Relaxed structures: amorphous Ti oxide

A learned potential made each cell by melting and quenching, and DFT then relaxed it at 0 K.

A cell of the glass, with its volume free (O66Ti33), relaxed in r2SCAN+rVV10:
99
Lattice="10.273 0 0 0 10.273 0 0 0 10.273" pbc="T T T"
O 8.785 2.651 0.035
Ti 8.854 6.082 0.141
O 10.195 7.504 0.209
O 8.183 0.12 0.275
O 5.988 3.246 0.413
Ti 0.252 3.199 0.488
O 2.229 3.54 0.454
O 3.062 0.253 0.592
Ti 7.056 1.653 0.6
O 0.621 1.344 0.749
O 7.35 5.156 1.008
O 5.13 5.876 1.123
Ti 9.166 9.009 1.082
Ti 3.279 5.002 1.217
O 10.002 4.964 1.162
Ti 4.41 9.418 1.229
O 8.082 7.42 1.312
O 2.326 6.506 1.405
O 5.853 0.43 1.545
O 0.565 9.397 1.931
O 7.46 2.42 2.235
Ti 6.387 3.855 2.228
Ti 6.489 6.604 2.216
O 5.755 8.314 2.208
O 4.377 3.872 2.348
O 0.527 3.037 2.429
Ti 1.519 7.867 2.477
O 3.239 8.788 2.587
O 8.314 9.559 2.628
Ti 0.604 1.174 2.759
Ti 0.349 4.82 3.191
O 0.12 6.747 3.208
Ti 6.618 9.705 3.154
O 2.301 4.8 3.343
O 7.234 5.263 3.309
O 2.135 0.828 3.522
O 4.955 6.202 3.701
O 4.795 0.252 4.063
Ti 3.893 4.407 4.129
O 9.797 1.398 4.217
O 5.912 3.453 4.173
O 9.323 4.179 4.185
O 1.565 8.393 4.282
Ti 3.127 9.706 4.309
O 7.162 0.721 4.394
O 6.616 8.226 4.559
O 3.598 2.722 4.916
Ti 5.692 1.762 4.973
Ti 7.668 4.187 5.008
Ti 0.215 7.297 5.208
Ti 5.217 6.919 5.334
O 0.779 5.609 5.435
O 9.243 9.43 5.353
O 3.881 8.227 5.479
Ti 8.713 0.976 5.586
O 3.99 5.384 5.82
O 6.711 5.485 5.815
O 7.404 2.521 5.881
O 8.793 6.944 5.952
Ti 7.785 8.556 6.019
O 2.571 0.1 6.119
O 1.237 2.989 6.284
Ti 2.76 2.016 6.403
O 4.922 1.488 6.588
O 8.841 4.372 6.806
O 1.064 7.897 6.83
O 7.246 10.259 6.823
Ti 0.561 4.522 7.009
O 6.387 7.533 7.004
Ti 2.892 8.688 7.19
O 9.318 1.329 7.453
Ti 7.566 5.89 7.519
O 3.505 3.307 7.613
Ti 3.719 5.299 7.685
O 1.87 5.387 7.893
O 3.895 7.143 7.852
O 8.785 8.605 7.862
O 4.425 9.538 7.864
Ti 5.661 0.647 8.05
O 5.654 5.119 7.965
Ti 8.664 2.996 8.396
O 9.418 6.29 8.534
Ti 8.413 0.009 8.584
O 2.126 1.479 8.59
Ti 0.148 7.973 8.569
Ti 5.521 8.032 8.738
O 7.198 1.683 8.802
O 0.13 3.584 8.778
O 1.984 8.845 8.865
O 7.72 4.525 8.955
O 6.565 9.497 9.045
O 4.733 1.574 9.341
O 6.877 6.766 9.329
Ti 3.363 2.727 9.351
O 10.106 9.718 9.446
O 3.994 4.677 9.653
Ti 1.62 0.223 9.807
Ti 5.978 4.984 9.815
O 4.46 8.207 10.224

A cell of the glass, with its volume free (O66Ti33), relaxed in r2SCAN+rVV10:
99
Lattice="10.3489 0 0 0 10.3489 0 0 0 10.3489" pbc="T T T"
Ti 2.301 1.923 0.14
O 5.458 4.429 0.103
O 5.511 9.322 0.14
O 3.292 0.301 0.185
O 1.718 3.83 0.361
O 1.36 6.949 0.475
O 8.388 0.076 0.577
Ti 6.688 6.143 0.606
O 7.56 7.712 0.822
O 3.803 2.697 0.953
Ti 5.637 2.63 1.104
Ti 9.985 0.726 1.201
O 9.557 2.805 1.254
Ti 7.063 9.395 1.262
O 3.373 8.192 1.429
O 0.545 9.467 1.442
O 7.896 4.818 1.512
O 3.387 5.75 1.555
Ti 4.319 9.981 1.748
O 5.762 0.847 1.791
O 1.446 1.656 1.842
Ti 2.529 4.157 2.042
Ti 1.293 7.948 1.977
O 5.901 6.11 2.352
O 5.713 3.583 2.677
O 0.936 4.404 2.717
O 5.467 8.667 2.669
Ti 4.218 6.838 2.882
O 9.527 0.985 2.974
O 10.234 7.431 3.082
O 7.873 9.244 3.114
O 3.202 10.341 3.101
Ti 9.852 3.174 3.177
Ti 7.297 4.781 3.288
O 3.129 2.821 3.356
O 2.535 7.716 3.633
Ti 1.855 1.407 3.67
O 7.909 2.824 3.713
O 9.145 4.782 3.93
O 3.54 5.212 3.972
O 7.717 6.574 4.062
Ti 6.674 8.044 4.104
Ti 9.406 9.8 4.094
O 0.944 10.031 4.203
Ti 4.583 3.467 4.312
O 0.626 2.517 4.448
O 5.385 1.785 4.65
Ti 9.713 6.539 4.555
O 5.139 7.088 4.622
Ti 2.559 9.182 4.703
O 6.191 4.505 4.993
Ti 7.293 1.846 5.19
O 0.941 6.003 5.206
O 4.343 9.317 5.339
O 8.487 0.395 5.363
O 2.804 1.128 5.354
O 9.387 8.318 5.457
Ti 2.553 5.291 5.678
O 6.82 8.523 5.897
O 3.628 3.564 5.951
Ti 4.57 0.617 6.088
O 1.921 8.676 6.305
O 7.841 2.954 6.488
O 3.444 6.573 6.532
Ti 5.038 7.618 6.503
Ti 6.957 4.672 6.636
O 8.62 5.558 6.686
O 6.208 1.093 6.759
Ti 2.297 2.332 6.892
O 0.635 1.634 7.015
O 1.576 4.218 7.047
Ti 8.382 9.084 6.969
O 5.892 6.138 7.335
O 3.555 0.882 7.614
O 5.036 8.972 7.745
Ti 1.325 8.361 7.927
O 10.258 9.515 7.9
O 8.118 0.334 8.023
O 5.99 3.705 7.961
O 0.582 6.726 8.082
O 8.296 7.816 8.185
Ti 9.909 1.036 8.312
Ti 9.128 6.154 8.312
Ti 7.009 1.966 8.356
O 2.423 2.752 8.749
O 8.879 2.558 8.779
Ti 1.552 4.487 8.921
Ti 5.017 5.13 8.904
O 3.15 5.487 9.066
O 2.811 8.462 9.069
Ti 4.521 10.106 9.103
O 5.56 1.243 9.254
O 10.082 4.733 9.332
O 7.73 5.424 9.43
O 0.574 1.102 9.854
O 5.169 6.772 9.908
O 7.152 2.664 10.318
Ti 8.678 3.767 10.324
Ti 3.161 7.087 10.274

A cell of the glass, with its volume free (O66Ti33), relaxed in r2SCAN+rVV10:
99
Lattice="10.2826 0 0 0 10.2826 0 0 0 10.2826" pbc="T T T"
Ti 3.33 0.184 0.028
Ti 0.02 9.801 0.044
Ti 8.482 5.235 0.134
O 6.867 4.248 0.196
O 2.039 9.106 0.239
Ti 5.245 5.135 0.39
O 10.056 4.311 0.496
O 4.829 9.646 0.647
Ti 6.868 2.22 0.733
Ti 1.56 4.915 0.701
O 3.474 4.652 0.926
Ti 10.074 2.702 1.538
O 1.667 3.133 1.514
O 3.028 1.121 1.648
O 5.22 2.876 1.567
Ti 1.9 7.591 1.571
O 0.014 8.534 1.566
O 6.993 8.177 1.66
O 3.677 7.221 1.751
O 6.968 0.616 1.852
O 8.472 5.777 1.935
O 10.077 0.831 1.974
O 8.186 2.674 2.127
Ti 3.509 3.091 2.122
O 1.282 5.97 2.146
O 5.696 5.654 2.158
Ti 5.735 9.46 2.177
O 2.125 9.1 2.803
O 10.136 3.769 3.032
Ti 0.178 9.515 3.123
O 4.863 0.441 3.225
Ti 7.275 5.96 3.18
Ti 4.154 6.315 3.284
Ti 2.879 0.351 3.407
Ti 8.125 1.221 3.362
O 3.412 4.583 3.503
O 5.228 8.197 3.678
O 8.715 9.767 3.783
O 3.383 2.236 3.955
O 7.644 4.487 4.24
O 1.18 0.564 4.267
O 2.773 7.089 4.291
O 7.718 7.305 4.446
O 6.769 1.421 4.541
O 0.243 8.103 4.527
Ti 9.718 3.901 4.722
O 5.54 5.924 4.673
O 9.247 2.025 4.786
Ti 5.026 1.479 4.895
O 3.671 0.018 5.127
Ti 2.948 3.706 5.231
Ti 5.981 7.71 5.225
O 1.214 3.17 5.296
O 5.112 3.375 5.369
O 0.12 5.582 5.387
Ti 1.521 6.92 5.51
Ti 8.921 8.565 5.484
Ti 0.349 1.222 5.883
Ti 6.571 4.494 5.873
O 7.114 9.219 5.917
O 2.778 5.376 6.051
O 9.759 10.007 6.26
O 8.553 4.193 6.371
O 4.823 8.396 6.611
O 2.025 8.346 6.688
Ti 3.219 9.708 6.793
O 5.085 1.017 6.891
O 8.958 7.345 6.882
O 1.929 0.863 7.022
O 6.27 6.161 6.968
O 3.203 3.186 7.123
Ti 9.618 5.733 7.201
Ti 6.574 10.204 7.374
O 10.207 2.363 7.499
O 6.576 3.374 7.483
O 7.845 1.068 7.571
O 1.1 6.231 7.666
Ti 2.847 4.967 7.922
Ti 8.429 2.822 8.073
Ti 5.329 7.224 8.098
Ti 4.937 2.634 8.239
O 3.589 6.681 8.319
Ti 1.623 2.151 8.471
O 8.918 4.723 8.618
O 6.426 8.798 8.631
O 3.386 9.36 8.605
Ti 1.893 7.962 8.741
O 0.332 8.816 8.786
O 4.528 4.342 8.893
O 1.731 3.994 9.045
O 3.384 1.695 9.191
O 5.913 1.705 9.472
O 0.872 1.172 9.803
O 8.621 6.957 9.841
O 8.474 2.381 9.869
O 5.846 6.672 9.866
O 1.719 6.646 10.125
O 8.519 9.735 10.123
Ti 7.449 8.254 10.193

A cell of the glass, with its volume free (O66Ti33), relaxed in r2SCAN+rVV10:
99
Lattice="10.5386 0 0 0 10.5386 0 0 0 10.5386" pbc="T T T"
Ti 8.684 10.26 0.044
O 0.516 8.061 0.145
O 8.213 8.44 0.073
Ti 6.634 7.1 0.158
Ti 3.872 5.292 0.317
O 2.232 0.847 0.566
Ti 1.932 2.574 0.57
O 9.201 3.678 0.74
O 5.651 5.398 0.738
O 8.128 6.143 0.697
O 2.977 6.64 1.03
O 10.526 6.042 1.213
O 10.2 10.413 1.195
O 2.301 8.979 1.416
Ti 5.932 0.452 1.509
Ti 8.039 2.428 1.562
O 7.724 0.007 1.8
O 6.019 2.27 1.763
Ti 4.042 8.384 1.764
Ti 1.186 7.389 1.924
O 6.087 7.744 1.973
O 3.791 4.256 2.097
Ti 9.154 5.137 2.064
O 4.608 10.063 2.222
O 1.382 3.154 2.276
O 7.522 4.074 2.358
Ti 5.671 4.157 2.445
O 9.209 1.845 2.797
O 0.037 8.473 2.918
Ti 9.57 9.984 2.93
O 1.532 6.044 3.211
Ti 2.462 4.573 3.491
O 5.785 5.697 3.506
O 8.42 6.281 3.451
O 3.607 7.822 3.457
Ti 0.213 2.492 3.629
Ti 6.79 7.305 3.58
O 7.976 8.782 3.571
O 9.842 4.296 3.655
O 0.615 0.538 3.773
O 5.678 3.388 4.212
O 6.348 0.659 4.45
O 3.665 5.138 4.713
O 8.965 10.522 4.736
O 1.718 3.373 4.776
O 5.846 8.338 4.9
Ti 8.796 5.278 5.039
Ti 7.281 9.742 4.998
Ti 3.812 7.975 5.237
O 10.265 2.239 5.437
Ti 5.368 5.036 5.352
O 4.087 1.619 5.519
Ti 5.809 2.089 5.488
Ti 0.131 0.251 5.586
O 8.092 3.688 5.649
O 7.092 6.124 5.724
O 3.412 9.59 5.811
O 2.243 7.209 6.038
O 10.06 6.049 6.055
O 4.726 6.562 6.437
O 0.128 9.072 6.406
O 1.588 0.982 6.495
Ti 1.47 2.93 6.613
O 5.212 3.765 6.719
O 7.693 8.837 6.662
Ti 3.445 0.602 6.825
Ti 8.829 2.47 6.803
O 7.041 1.579 6.885
Ti 0.47 7.325 6.974
O 9.491 0.68 7.081
O 2.485 4.503 7.148
Ti 6.434 7.459 7.161
Ti 3.006 6.161 7.514
O 10.483 3.344 7.571
O 5.063 8.495 7.814
O 4.938 0.489 7.928
O 2.94 2.276 7.861
Ti 9.183 9.552 7.87
O 9.674 7.763 8.329
Ti 4.129 3.59 8.36
O 1.58 6.804 8.372
O 8.207 2.947 8.52
Ti 6.694 1.464 8.815
O 6.848 6.873 8.818
O 7.774 10.266 8.81
O 4.144 5.507 8.925
O 5.551 2.809 9.18
Ti 4.54 9.551 9.182
O 2.714 9.665 9.151
O 9.829 5.398 9.269
Ti 9.716 3.647 9.396
O 10.267 10.137 9.359
O 0.584 2.626 9.991
O 3.169 3.636 10.192
Ti 9.609 6.993 10.178
O 5.644 0.254 10.265
O 7.914 1.527 10.439
O 4.931 8.2 10.465
Ti 1.336 9.857 10.482

A cell of the glass, with its volume free (O66Ti33), relaxed in r2SCAN+rVV10:
99
Lattice="10.3544 0 0 0 10.3544 0 0 0 10.3544" pbc="T T T"
O 9.381 3.125 0.013
O 7.243 7.044 0.223
Ti 0.489 4.314 0.267
O 1.584 5.968 0.255
Ti 4.97 4.034 0.611
Ti 5.365 7.035 0.646
O 3.914 10.262 0.601
O 9.498 5.738 0.692
O 1.252 9.093 0.747
O 6.784 3.535 0.755
Ti 0.117 7.426 0.903
Ti 7.743 5.181 1.21
O 9.147 8.636 1.262
O 2.09 1.484 1.44
Ti 8.07 2.248 1.401
O 3.447 4.435 1.574
O 3.658 7.439 1.553
O 5.864 5.571 1.722
O 5.87 8.544 1.714
Ti 0.914 0.12 1.908
Ti 2.396 6.124 1.88
O 0.986 4.061 2.005
Ti 4.065 9.302 2.064
Ti 7.664 8.187 2.161
O 9.673 1.516 2.365
O 8.574 3.891 2.393
O 0.985 7.062 2.492
O 7.134 1.388 2.723
O 8.031 6.457 2.84
O 4.546 2.511 2.919
O 2.578 9.82 2.994
Ti 3.068 3.524 3.223
Ti 10.184 3.387 3.418
O 7.831 9.337 3.46
O 0.083 9.887 3.573
O 4.887 10.19 3.635
O 2.723 5.44 3.697
Ti 8.743 0.535 3.882
Ti 5.734 1.466 3.972
O 1.654 2.593 3.975
O 9.952 4.919 4.272
O 4.276 7.831 4.404
Ti 8.489 5.963 4.657
O 9.229 2.345 4.761
O 6.402 3.21 4.778
O 1.967 8.28 4.915
Ti 3.451 9.628 4.899
O 6.461 6.014 5.002
O 9.406 7.461 4.986
O 7.231 0.927 5.129
O 3.734 3.618 5.109
Ti 2.71 6.594 5.105
Ti 0.185 8.869 5.225
O 2.068 0.343 5.582
O 4.549 1.153 5.702
Ti 2.452 2.115 5.749
Ti 5.349 4.425 5.699
Ti 5.587 7.501 5.744
O 9.235 10.127 5.686
O 6.781 8.788 5.905
Ti 7.891 2.617 6.01
O 8.189 4.526 6.11
O 4.158 6.068 6.235
O 1.39 6.078 6.251
O 1.089 3.005 6.502
O 4.109 8.885 6.66
Ti 7.776 10.006 6.916
O 0.581 8.614 7.105
O 5.608 3.601 7.242
O 6.97 1.286 7.419
Ti 5.028 1.73 7.399
O 9.027 6.571 7.516
O 3.192 2.282 7.581
O 6.03 6.732 7.596
O 8.92 2.774 7.683
Ti 0.778 6.93 7.769
Ti 8.916 4.668 7.91
Ti 1.856 3.641 8.047
O 9.461 0.122 8.123
O 3.105 4.863 8.179
Ti 4.148 6.32 8.247
O 2.6 7.421 8.309
O 7.57 8.845 8.348
Ti 3.76 9.209 8.437
O 4.787 0.346 8.524
O 0.365 4.894 8.553
Ti 7.557 7.079 8.611
O 2.225 10.298 8.854
O 7.733 5.073 9.136
Ti 0.475 9.63 9.125
Ti 9.059 1.565 9.235
O 0.015 7.815 9.369
O 4.74 7.948 9.404
O 1.623 2.948 9.735
O 4.888 5.477 9.81
O 4.322 2.551 10.128
Ti 2.931 1.368 10.2
O 0.056 0.678 10.28
O 7.732 1.132 10.323

A cell of the glass, with its volume free (O66Ti33), relaxed in r2SCAN+rVV10:
99
Lattice="10.3693 0 0 0 10.3693 0 0 0 10.3693" pbc="T T T"
O 10.35 9.223 0.108
O 6.408 9.108 0.221
O 3.063 5.298 0.35
Ti 8.442 9.559 0.251
Ti 4.462 9.846 0.34
O 5.763 1.065 0.431
O 2.501 9.129 0.456
O 4.491 7.835 0.767
Ti 2.757 7.078 0.977
O 8.169 7.873 1.236
Ti 6.342 7.373 1.315
O 3.973 2.856 1.359
O 8.894 5.539 1.417
O 8.1 0.386 1.465
Ti 4.412 4.547 1.524
Ti 8.219 3.935 1.84
O 1.095 7.283 1.817
O 6.12 5.645 1.903
Ti 1.257 9.525 1.884
O 1.179 0.947 2.003
O 9.635 2.884 2.015
O 4.711 10.173 2.232
Ti 6.405 0.773 2.302
Ti 9.635 7.025 2.291
O 6.808 2.584 2.379
O 3.593 6.192 2.552
O 9.961 9.067 2.641
O 1.639 3.809 2.876
Ti 0.572 2.257 3.076
O 5.816 7.823 3.099
O 2.523 9.361 3.185
O 4.924 4.253 3.492
O 9.963 5.663 3.609
Ti 5.044 6.147 3.677
O 7.278 9.93 3.725
O 7.715 4.307 3.796
O 8.488 7.544 3.848
Ti 3.745 0.056 4.006
O 5.428 1.348 3.957
O 9.623 1.1 4.169
O 2.812 1.743 4.249
Ti 6.152 3.035 4.188
Ti 1.15 4.792 4.271
Ti 9.267 9.53 4.258
Ti 8.377 5.81 4.698
Ti 6.628 8.552 4.72
O 0.064 3.312 4.842
O 1.635 6.525 4.77
O 6.563 6.424 5.097
O 0.39 9.216 5.18
O 4.995 9.355 5.202
O 4.154 6.226 5.289
O 7.418 2.39 5.636
O 2.426 4.204 5.646
Ti 9.237 2.222 5.703
O 2.767 10.098 5.691
Ti 3.138 2.541 5.84
O 5.006 3.165 5.834
O 8.153 8.883 5.864
O 9.168 5.415 6.218
Ti 2.483 6.352 6.298
Ti 1.087 10.15 6.585
O 9.684 0.713 6.686
Ti 5.301 5.997 6.778
O 1.674 1.783 6.895
Ti 5.95 1.877 7.019
O 2.859 8.002 7.004
Ti 4.035 9.393 6.979
O 4.258 1.143 7.109
O 5.629 7.792 7.142
O 6.826 0.236 7.276
O 6.573 4.918 7.474
O 1.175 5.734 7.491
Ti 8.45 9.825 7.47
O 9.279 3.073 7.674
O 3.799 5.603 7.75
O 0.075 8.953 7.775
Ti 9.854 4.933 7.907
O 2.226 10.066 8.223
O 6.113 2.662 8.595
Ti 2.21 1.628 8.743
O 8.026 8.544 8.758
O 4.678 9.323 8.818
O 3.141 3.25 8.882
Ti 6.234 8.175 8.889
Ti 2.242 5.014 9.016
O 8.622 5.6 8.953
O 8.619 0.643 9.203
Ti 6.962 4.736 9.218
Ti 1.233 8.725 9.207
O 0.631 4.259 9.337
Ti 9.331 2.294 9.373
O 0.665 1.659 9.623
O 1.853 7.02 9.571
O 6.319 6.556 9.726
O 3.482 0.975 9.985
Ti 4.768 2.422 10.075
O 8.084 3.409 10.297
O 5.464 4.225 10.355
